Relaxed surfaces of RbS2Zr3P2Co (R-3m)

Miller indices refer to the conventional cell with roughly a = 3.8 Å, c = 85.5 Å. A slab's termination, or an adsorbate's site, needn't be the most stable one. Unless it was free, the lattice is the bulk crystal's, which may come from another functional.

A (0001) slab (4 Co, 8 P, 4 Rb, 8 S and 12 Zr atoms), relaxed in r2SCAN:
36
Lattice="3.7832 0 0 0 6.5526 0 0 0 44.2254" pbc="T T F"
Rb 0 6.533 8.135
S 0 2.202 10.323
S 1.892 5.44 10.34
Zr 1.892 1.118 11.829
Zr 0 4.341 11.838
P 1.892 3.279 13.318
P 0 6.549 13.265
Zr 0 2.162 14.781
Zr 1.892 5.481 14.782
Co 1.892 3.278 16.17
Co 0 6.55 16.213
P 1.892 1.093 16.599
P 0 4.367 16.591
Zr 0 2.186 18.207
Zr 1.892 5.458 18.212
S 0 0.001 19.713
S 1.892 3.275 19.708
Rb 1.892 1.092 22.113
Rb 0 4.368 22.113
S 0 2.184 24.512
S 1.892 5.461 24.517
Zr 1.892 3.279 26.013
Zr 0 6.551 26.018
P 1.892 1.092 27.626
P 0 4.369 27.634
Co 0 2.186 28.012
Co 1.892 5.459 28.056
Zr 0 0.022 29.445
Zr 1.892 3.256 29.443
P 1.892 5.458 30.908
P 0 2.188 30.96
Zr 1.892 1.066 32.396
Zr 0 4.396 32.388
S 1.892 3.297 33.886
S 0 6.535 33.902
Rb 0 2.204 36.09

A (0001) slab with CoP2S2Zr3 beyond the crystal's formula (4 Co, 8 P, 3 Rb, 8 S and 12 Zr atoms), relaxed in r2SCAN:
35
Lattice="3.7832 0 0 -1.8916 3.2763 0 0 0 67.7655" pbc="T T F"
S 0 0 7.883
Zr 0 2.184 9.269
P 1.892 1.092 10.798
Zr 0 0 12.348
Co 1.892 1.092 13.848
P 0 2.184 14.166
Zr 0 0 15.805
S 1.892 1.092 17.309
Rb 0 2.184 19.693
S 0 0 22.116
Zr 1.892 1.092 23.615
P 0 2.184 25.228
Co 0 0 25.638
Zr 1.892 1.092 27.041
P 0 0 28.518
Zr 0 2.184 29.963
S 1.892 1.092 31.489
Rb 0 0 33.883
S 0 2.184 36.276
Zr 1.892 1.092 37.802
P 0 0 39.248
Zr 0 2.184 40.724
Co 0 0 42.127
P 1.892 1.092 42.538
Zr 0 2.184 44.151
S 0 0 45.65
Rb 1.892 1.092 48.072
S 0 2.184 50.457
Zr 0 0 51.961
P 1.892 1.092 53.6
Co 0 2.184 53.918
Zr 0 0 55.418
P 0 2.184 56.967
Zr 1.892 1.092 58.497
S 0 0 59.883
